Relaxed crystal structures

Ta7Sb2O (I4/mmm), relaxed in r2SCAN:
{"group": "I4/mmm", "cell": {"a": 3.365, "c": 33.155}, "sites": [["Ta", "2a", 0, 0, 0], ["O", "2b", 0, 0, 0.5], ["Ta", "4e", 0, 0, 0.4386], ["Ta", "4e", 0, 0, 0.1071], ["Ta", "4e", 0, 0, 0.3461], ["Sb", "4e", 0, 0, 0.2022]]}

Ta7Sn2H (I4/mmm), relaxed in r2SCAN:
{"group": "I4/mmm", "cell": {"a": 3.414, "c": 29.645}, "sites": [["Ta", "2a", 0, 0, 0], ["H", "2b", 0, 0, 0.5], ["Ta", "4e", 0, 0, 0.4389], ["Ta", "4e", 0, 0, 0.1131], ["Ta", "4e", 0, 0, 0.3356], ["Sn", "4e", 0, 0, 0.2177]]}

Hf7Hg2H (I4/mmm), relaxed in r2SCAN:
{"group": "I4/mmm", "cell": {"a": 3.189, "c": 39.102}, "sites": [["Hf", "2a", 0, 0, 0], ["H", "2b", 0, 0, 0.5], ["Hf", "4e", 0, 0, 0.4427], ["Hf", "4e", 0, 0, 0.1142], ["Hf", "4e", 0, 0, 0.3302], ["Hg", "4e", 0, 0, 0.2226]]}

Li2Ni5H3 (I4/mmm), relaxed in r2SCAN:
{"group": "I4/mmm", "cell": {"a": 2.611, "c": 24.487}, "sites": [["Ni", "2a", 0, 0, 0], ["H", "2b", 0, 0, 0.5], ["Ni", "4e", 0, 0, 0.4287], ["Ni", "4e", 0, 0, 0.1358], ["H", "4e", 0, 0, 0.2036], ["Li", "4e", 0, 0, 0.2952]]}

Li2Pd5H3 (I4/mmm), relaxed in r2SCAN:
{"group": "I4/mmm", "cell": {"a": 2.856, "c": 26.517}, "sites": [["Pd", "2a", 0, 0, 0], ["H", "2b", 0, 0, 0.5], ["Pd", "4e", 0, 0, 0.4248], ["Pd", "4e", 0, 0, 0.1479], ["H", "4e", 0, 0, 0.2113], ["Li", "4e", 0, 0, 0.2916]]}

Hf5C3Bi2 (I4/mmm), relaxed in r2SCAN:
{"group": "I4/mmm", "cell": {"a": 3.272, "c": 35.092}, "sites": [["Hf", "2a", 0, 0, 0], ["C", "2b", 0, 0, 0.5], ["Hf", "4e", 0, 0, 0.4366], ["C", "4e", 0, 0, 0.0676], ["Hf", "4e", 0, 0, 0.1298], ["Bi", "4e", 0, 0, 0.3044]]}

Hf5Pb2C3 (I4/mmm), relaxed in r2SCAN:
{"group": "I4/mmm", "cell": {"a": 3.285, "c": 33.43}, "sites": [["Hf", "2a", 0, 0, 0], ["C", "2b", 0, 0, 0.5], ["Hf", "4e", 0, 0, 0.4335], ["C", "4e", 0, 0, 0.0707], ["Hf", "4e", 0, 0, 0.1359], ["Pb", "4e", 0, 0, 0.2963]]}

Sc3Rh4Hg2H (I4/mmm), relaxed in r2SCAN:
{"group": "I4/mmm", "cell": {"a": 3.225, "c": 30.687}, "sites": [["Sc", "2a", 0, 0, 0], ["H", "2b", 0, 0, 0.5], ["Rh", "4e", 0, 0, 0.4436], ["Sc", "4e", 0, 0, 0.1097], ["Rh", "4e", 0, 0, 0.3443], ["Hg", "4e", 0, 0, 0.2134]]}

Sc3Rh4Hg2H (I4/mmm), relaxed in PBEsol:
{"group": "I4/mmm", "cell": {"a": 3.194, "c": 30.343}, "sites": [["Sc", "2a", 0, 0, 0], ["H", "2b", 0, 0, 0.5], ["Rh", "4e", 0, 0, 0.4428], ["Sc", "4e", 0, 0, 0.1107], ["Rh", "4e", 0, 0, 0.3425], ["Hg", "4e", 0, 0, 0.2151]]}

Rh4Hg2Zn3H (I4/mmm), relaxed in PBEsol:
{"group": "I4/mmm", "cell": {"a": 3.013, "c": 30.101}, "sites": [["Zn", "2a", 0, 0, 0], ["H", "2b", 0, 0, 0.5], ["Rh", "4e", 0, 0, 0.4454], ["Zn", "4e", 0, 0, 0.1032], ["Rh", "4e", 0, 0, 0.3492], ["Hg", "4e", 0, 0, 0.2111]]}

Mg3Rh4Hg2H (I4/mmm), relaxed in r2SCAN:
{"group": "I4/mmm", "cell": {"a": 3.145, "c": 30.046}, "sites": [["Mg", "2a", 0, 0, 0], ["H", "2b", 0, 0, 0.5], ["Rh", "4e", 0, 0, 0.4441], ["Mg", "4e", 0, 0, 0.1053], ["Rh", "4e", 0, 0, 0.3458], ["Hg", "4e", 0, 0, 0.2115]]}

Mg3Rh4Tl2H (I4/mmm), relaxed in PBEsol:
{"group": "I4/mmm", "cell": {"a": 3.148, "c": 31.219}, "sites": [["Mg", "2a", 0, 0, 0], ["H", "2b", 0, 0, 0.5], ["Rh", "4e", 0, 0, 0.4463], ["Mg", "4e", 0, 0, 0.1003], ["Rh", "4e", 0, 0, 0.3511], ["Tl", "4e", 0, 0, 0.205]]}

Mg3Rh2Pt2Hg2H (I4/mmm), relaxed in PBEsol:
{"group": "I4/mmm", "cell": {"a": 3.113, "c": 30.7}, "sites": [["Mg", "2a", 0, 0, 0], ["H", "2b", 0, 0, 0.5], ["Rh", "4e", 0, 0, 0.4452], ["Mg", "4e", 0, 0, 0.1028], ["Pt", "4e", 0, 0, 0.3476], ["Hg", "4e", 0, 0, 0.2132]]}

MgFe2Rh4Hg2H (I4/mmm), relaxed in r2SCAN:
{"group": "I4/mmm", "cell": {"a": 3.04, "c": 30.97}, "sites": [["Mg", "2a", 0, 0, 0], ["H", "2b", 0, 0, 0.5], ["Rh", "4e", 0, 0, 0.4439], ["Fe", "4e", 0, 0, 0.1028], ["Rh", "4e", 0, 0, 0.3523], ["Hg", "4e", 0, 0, 0.2091]]}

MgMn2Rh4Hg2H (I4/mmm), relaxed in r2SCAN:
{"group": "I4/mmm", "cell": {"a": 3.094, "c": 30.37}, "sites": [["Mg", "2a", 0, 0, 0], ["H", "2b", 0, 0, 0.5], ["Rh", "4e", 0, 0, 0.444], ["Mn", "4e", 0, 0, 0.1039], ["Rh", "4e", 0, 0, 0.3494], ["Hg", "4e", 0, 0, 0.2102]]}

ScFe2Rh4Hg2H (I4/mmm), relaxed in r2SCAN:
{"group": "I4/mmm", "cell": {"a": 3.071, "c": 30.995}, "sites": [["Sc", "2a", 0, 0, 0], ["H", "2b", 0, 0, 0.5], ["Rh", "4e", 0, 0, 0.4419], ["Fe", "4e", 0, 0, 0.1063], ["Rh", "4e", 0, 0, 0.3508], ["Hg", "4e", 0, 0, 0.2105]]}
